Relaxed surfaces of MgSn3Cu2S8 (R-3m)

Miller indices refer to the conventional cell with roughly a = 7.4 Å, c = 18.0 Å. A slab's termination, or an adsorbate's site, needn't be the most stable one. Unless it was free, the lattice is the bulk crystal's, which may come from another functional.

A (0001) slab (8 Cu, 4 Mg, 32 S and 12 Sn atoms), relaxed in r2SCAN+rVV10:
56
Lattice="7.3814 0 0 0 12.7849 0 0 0 26.2165" pbc="T T F"
Mg 0 12.776 7.601
S 0 4.219 8.633
S 3.691 4.373 8.587
S 1.914 7.437 8.588
S 5.467 7.437 8.588
S 1.822 1.038 8.69
S 5.559 1.038 8.69
S 0 10.667 8.683
S 3.691 10.696 8.678
Cu 3.691 2.214 8.804
Cu 0 8.448 8.873
Sn 1.862 5.367 10.026
Sn 5.519 5.367 10.026
Sn 3.691 8.467 10.04
Sn 0 2.215 10.203
Sn 1.881 11.672 10.213
Sn 5.5 11.672 10.213
S 0 6.315 11.546
S 0 0.007 11.637
S 1.805 3.269 11.602
S 5.577 3.269 11.602
S 3.691 6.39 11.616
S 1.919 9.583 11.609
S 5.462 9.583 11.609
S 3.691 12.724 11.657
Cu 3.691 2.147 12.163
Cu 0 8.501 12.168
Mg 0 4.323 13.076
Mg 3.691 10.592 13.141
Cu 3.691 6.415 14.048
Cu 0 12.769 14.053
S 3.691 2.124 14.579
S 0 2.192 14.56
S 1.771 5.332 14.607
S 5.61 5.332 14.607
S 0 8.526 14.6
S 1.886 11.646 14.614
S 5.495 11.646 14.614
S 3.691 8.601 14.671
Sn 1.809 3.244 16.003
Sn 5.572 3.244 16.003
Sn 3.691 12.701 16.013
Sn 0 6.449 16.176
Sn 1.829 9.549 16.191
Sn 5.553 9.549 16.191
Cu 3.691 6.467 17.344
Cu 0 12.702 17.412
S 1.869 1.092 17.527
S 5.513 1.092 17.527
S 0 4.219 17.538
S 3.691 4.248 17.533
S 1.777 7.478 17.629
S 5.605 7.478 17.629
S 0 10.542 17.629
S 3.691 10.697 17.583
Mg 3.691 2.14 18.616

A (0001) slab with CO added as an adsorbate (1 C, 8 Cu, 4 Mg, 1 O, 32 S and 12 Sn atoms), relaxed in r2SCAN+rVV10 with the first 29 atoms held:
58
Lattice="7.3814 0 0 0 12.7849 0 0 0 26.2165" pbc="T T F"
Mg 0 12.776 6.351
S 3.691 4.373 7.337
S 1.914 7.437 7.338
S 5.467 7.437 7.338
S 1.822 1.038 7.44
S 5.559 1.038 7.44
S 0 4.219 7.383
S 0 10.667 7.433
S 3.691 10.696 7.428
Cu 3.691 2.214 7.554
Cu 0 8.448 7.623
Sn 1.862 5.367 8.776
Sn 5.519 5.367 8.776
Sn 3.691 8.467 8.79
Sn 0 2.215 8.953
Sn 1.881 11.672 8.963
Sn 5.5 11.672 8.963
S 0 6.315 10.296
S 0 0.007 10.387
S 1.805 3.269 10.352
S 5.577 3.269 10.352
S 3.691 6.39 10.366
S 1.919 9.583 10.359
S 5.462 9.583 10.359
S 3.691 12.724 10.407
Cu 3.691 2.147 10.913
Cu 0 8.501 10.918
Mg 0 4.323 11.826
Mg 3.691 10.592 11.891
Cu 3.69 6.416 12.801
Cu 0 12.771 12.799
S 3.691 2.128 13.32
S 0 2.195 13.307
S 1.771 5.333 13.36
S 5.61 5.333 13.36
S 0.001 8.525 13.355
S 3.691 8.601 13.424
S 1.885 11.643 13.362
S 5.497 11.643 13.362
Sn 1.811 3.242 14.753
Sn 5.57 3.243 14.753
Sn 3.691 12.708 14.751
Sn 0 6.447 14.931
Sn 1.829 9.549 14.943
Sn 5.554 9.549 14.943
Cu 3.691 6.454 16.103
Cu 0.001 12.707 16.132
S 1.873 1.092 16.256
S 5.51 1.092 16.255
S 0 4.218 16.29
S 3.691 4.233 16.289
S 3.691 10.707 16.334
S 1.779 7.477 16.382
S 5.602 7.478 16.382
S 0.001 10.549 16.38
Mg 3.691 2.129 17.416
C 3.725 0.878 19.33
O 3.751 0.072 20.109

A (0001) slab (8 Cu, 4 Mg, 32 S and 12 Sn atoms), relaxed in HSE06+D4 with the first 29 atoms held:
56
Lattice="7.3814 0 0 0 12.7849 0 0 0 26.2165" pbc="T T F"
Mg 0 12.776 6.351
S 3.691 4.373 7.337
S 1.914 7.437 7.338
S 5.467 7.437 7.338
S 1.822 1.038 7.44
S 5.559 1.038 7.44
S 0 4.219 7.383
S 0 10.667 7.433
S 3.691 10.696 7.428
Cu 3.691 2.214 7.554
Cu 0 8.448 7.623
Sn 1.862 5.367 8.776
Sn 5.519 5.367 8.776
Sn 3.691 8.467 8.79
Sn 0 2.215 8.953
Sn 1.881 11.672 8.963
Sn 5.5 11.672 8.963
S 0 6.315 10.296
S 0 0.007 10.387
S 1.805 3.269 10.352
S 5.577 3.269 10.352
S 3.691 6.39 10.366
S 1.919 9.583 10.359
S 5.462 9.583 10.359
S 3.691 12.724 10.407
Cu 3.691 2.147 10.913
Cu 0 8.501 10.918
Mg 0 4.323 11.826
Mg 3.691 10.592 11.891
Cu 3.691 6.421 12.784
Cu 0 12.769 12.804
S 3.691 2.12 13.342
S 0 2.211 13.3
S 1.756 5.32 13.35
S 5.625 5.32 13.35
S 0 8.521 13.352
S 3.691 8.622 13.418
S 1.9 11.634 13.357
S 5.481 11.634 13.357
Sn 1.807 3.245 14.721
Sn 5.575 3.245 14.721
Sn 3.691 12.695 14.728
Sn 0 6.452 14.893
Sn 1.828 9.546 14.911
Sn 5.553 9.546 14.911
Cu 3.691 6.467 16.038
Cu 0 12.694 16.108
S 1.884 1.106 16.213
S 5.497 1.106 16.213
S 0 4.219 16.236
S 3.691 4.222 16.225
S 1.759 7.485 16.322
S 5.622 7.485 16.322
S 0 10.518 16.323
S 3.691 10.706 16.285
Mg 3.691 2.133 17.315

A (0001) slab with CO added as an adsorbate (1 C, 8 Cu, 4 Mg, 1 O, 32 S and 12 Sn atoms), relaxed in HSE06+D4 with the first 29 atoms held:
58
Lattice="7.3814 0 0 0 12.7849 0 0 0 26.2165" pbc="T T F"
Mg 0 12.776 6.351
S 3.691 4.373 7.337
S 1.914 7.437 7.338
S 5.467 7.437 7.338
S 1.822 1.038 7.44
S 5.559 1.038 7.44
S 0 4.219 7.383
S 0 10.667 7.433
S 3.691 10.696 7.428
Cu 3.691 2.214 7.554
Cu 0 8.448 7.623
Sn 1.862 5.367 8.776
Sn 5.519 5.367 8.776
Sn 3.691 8.467 8.79
Sn 0 2.215 8.953
Sn 1.881 11.672 8.963
Sn 5.5 11.672 8.963
S 0 6.315 10.296
S 0 0.007 10.387
S 1.805 3.269 10.352
S 5.577 3.269 10.352
S 3.691 6.39 10.366
S 1.919 9.583 10.359
S 5.462 9.583 10.359
S 3.691 12.724 10.407
Cu 3.691 2.147 10.913
Cu 0 8.501 10.918
Mg 0 4.323 11.826
Mg 3.691 10.592 11.891
Cu 3.691 6.424 12.787
Cu 0 12.772 12.804
S 3.691 2.127 13.332
S 0.001 2.216 13.296
S 1.756 5.322 13.354
S 5.626 5.323 13.354
S 0 8.522 13.359
S 3.691 8.624 13.423
S 1.899 11.632 13.355
S 5.482 11.632 13.355
Sn 1.809 3.244 14.722
Sn 5.573 3.244 14.721
Sn 3.691 12.705 14.716
Sn 0 6.45 14.899
Sn 1.828 9.548 14.914
Sn 5.553 9.548 14.914
Cu 3.691 6.453 16.047
Cu 0 12.699 16.077
S 1.886 1.107 16.192
S 5.496 1.107 16.19
S 0 4.218 16.239
S 3.691 4.205 16.235
S 1.763 7.486 16.327
S 5.619 7.485 16.327
S 0 10.525 16.327
S 3.691 10.718 16.288
Mg 3.691 2.117 17.36
C 3.727 0.78 19.246
O 3.756 12.746 20.003
